Relaxed structures: Im-3m Ta(110) on P213 RuGe(110)

4 cells of Ta(110) on 1 of RuGe(110), with [1-10] along [001]; the film is strained by +4.0% and +4.0% in the plane and −4.2% along its normal. The learned potential PET-MAD placed the film on the substrate, for up to three pairs of terminations. DFT then relaxed up to 6 Å on each side of the interface, with the rest of the substrate held and the rest of the film rigid, and the same atoms of each slab alone.

The interface (28 Ge, 28 Ru and 20 Ta atoms), relaxed in r2SCAN+rVV10:
76
Lattice="4.8428 0 0 0 6.8488 0 0 0 48" pbc="T T F"
Ge 1.743 0.163 7.138
Ru 4.217 0.81 7.768
Ge 0.674 2.879 7.75
Ru 3.047 3.296 8.53
Ru 0.721 5.174 8.598
Ge 3.228 5.678 9.138
Ru 1.825 0.894 9.477
Ge 4.084 1.656 10.043
Ge 1.635 3.453 10.497
Ru 4.193 4.269 11.095
Ge 0.794 6.213 11.102
Ru 0.634 1.712 12.013
Ru 3.038 6.841 11.963
Ge 3.213 2.304 12.822
Ru 1.8 4.303 12.822
Ge 4.051 5.137 13.415
Ge 1.629 0 13.942
Ru 4.222 0.834 14.535
Ge 0.792 2.832 14.535
Ru 3.042 3.424 15.369
Ru 0.621 5.137 15.413
Ru 1.8 0.878 16.247
Ge 3.213 5.729 16.247
Ge 4.051 1.712 16.839
Ge 1.629 3.424 17.367
Ru 4.222 4.258 17.959
Ge 0.792 6.257 17.959
Ru 3.042 0 18.793
Ru 0.621 1.712 18.837
Ge 3.213 2.304 19.671
Ru 1.8 4.303 19.671
Ge 4.051 5.137 20.263
Ge 1.629 0 20.791
Ru 4.222 0.834 21.383
Ge 0.792 2.832 21.383
Ru 3.042 3.424 22.217
Ru 0.621 5.137 22.262
Ru 1.8 0.878 23.096
Ge 3.213 5.729 23.096
Ge 4.051 1.712 23.688
Ge 1.629 3.424 24.216
Ru 4.222 4.258 24.808
Ge 0.792 6.257 24.808
Ru 3.061 6.847 25.633
Ru 0.626 1.718 25.681
Ge 3.212 2.324 26.526
Ru 1.777 4.326 26.501
Ge 4.062 5.107 27.145
Ge 1.628 6.807 27.577
Ru 4.248 0.824 28.201
Ge 0.793 2.877 28.268
Ru 3.017 3.446 29.039
Ru 0.658 5.189 29.193
Ru 1.802 0.835 29.925
Ge 3.257 5.701 29.924
Ge 4.232 1.964 30.367
Ta 1.691 2.279 31.982
Ta 4.053 4.037 31.965
Ta 1.575 5.605 31.989
Ta 4.089 0.293 32.198
Ta 1.624 0.511 34.247
Ta 4.036 2.218 34.238
Ta 1.614 3.883 34.252
Ta 4.051 5.581 34.314
Ta 4.044 0.48 36.463
Ta 1.623 2.193 36.463
Ta 4.044 3.905 36.463
Ta 1.623 5.617 36.463
Ta 1.626 0.479 38.744
Ta 4.047 2.191 38.744
Ta 1.626 3.903 38.744
Ta 4.047 5.615 38.744
Ta 4.057 0.477 40.841
Ta 1.636 2.19 40.841
Ta 4.057 3.902 40.841
Ta 1.636 5.614 40.841

The slab of P213 RuGe(110) alone (28 Ge and 28 Ru atoms), relaxed in r2SCAN+rVV10:
56
Lattice="4.8428 0 0 0 6.8488 0 0 0 38.4" pbc="T T F"
Ge 1.743 0.163 7.523
Ge 0.674 2.879 8.134
Ru 4.217 0.81 8.152
Ru 3.047 3.296 8.915
Ru 0.721 5.174 8.982
Ge 3.228 5.678 9.523
Ru 1.825 0.894 9.861
Ge 4.084 1.656 10.427
Ge 1.635 3.453 10.881
Ru 4.193 4.269 11.479
Ge 0.794 6.213 11.486
Ru 3.038 6.841 12.348
Ru 0.634 1.712 12.397
Ge 3.213 2.304 13.207
Ru 1.8 4.303 13.207
Ge 4.051 5.137 13.799
Ge 1.629 0 14.327
Ru 4.222 0.834 14.919
Ge 0.792 2.832 14.919
Ru 3.042 3.424 15.753
Ru 0.621 5.137 15.797
Ru 1.8 0.878 16.631
Ge 3.213 5.729 16.631
Ge 4.051 1.712 17.223
Ge 1.629 3.424 17.751
Ru 4.222 4.258 18.343
Ge 0.792 6.257 18.343
Ru 3.042 0 19.177
Ru 0.621 1.712 19.221
Ge 3.213 2.304 20.055
Ru 1.8 4.303 20.055
Ge 4.051 5.137 20.648
Ge 1.629 0 21.175
Ru 4.222 0.834 21.768
Ge 0.792 2.832 21.768
Ru 3.042 3.424 22.602
Ru 0.621 5.137 22.646
Ru 1.8 0.878 23.48
Ge 3.213 5.729 23.48
Ge 4.051 1.712 24.072
Ge 1.629 3.424 24.6
Ru 4.222 4.258 25.192
Ge 0.792 6.257 25.192
Ru 3.056 0.011 25.987
Ru 0.637 1.718 26.035
Ge 3.237 2.364 26.908
Ru 1.779 4.299 26.904
Ge 4.051 5.147 27.526
Ge 1.674 0.075 27.96
Ru 4.258 0.853 28.517
Ge 0.826 2.893 28.908
Ru 3.181 3.453 29.357
Ru 0.672 5.271 29.446
Ru 1.799 0.907 30.198
Ge 3.141 5.718 30.329
Ge 4.141 1.616 30.872

The strained slab of Im-3m Ta(110) alone (20 Ta atoms), relaxed in r2SCAN+rVV10:
20
Lattice="4.8428 0 0 0 6.8488 0 0 0 22.4" pbc="T T F"
Ta 4.061 0.511 6.849
Ta 1.634 2.223 6.849
Ta 4.058 3.936 6.849
Ta 1.638 5.648 6.848
Ta 1.635 0.511 8.964
Ta 4.056 2.223 8.964
Ta 1.635 3.936 8.964
Ta 4.057 5.648 8.964
Ta 4.053 0.511 11.198
Ta 1.632 2.223 11.198
Ta 4.053 3.935 11.198
Ta 1.632 5.648 11.198
Ta 1.634 0.509 13.479
Ta 4.056 2.222 13.479
Ta 1.634 3.934 13.479
Ta 4.056 5.646 13.479
Ta 4.066 0.508 15.576
Ta 1.645 2.22 15.576
Ta 4.066 3.932 15.576
Ta 1.645 5.645 15.576
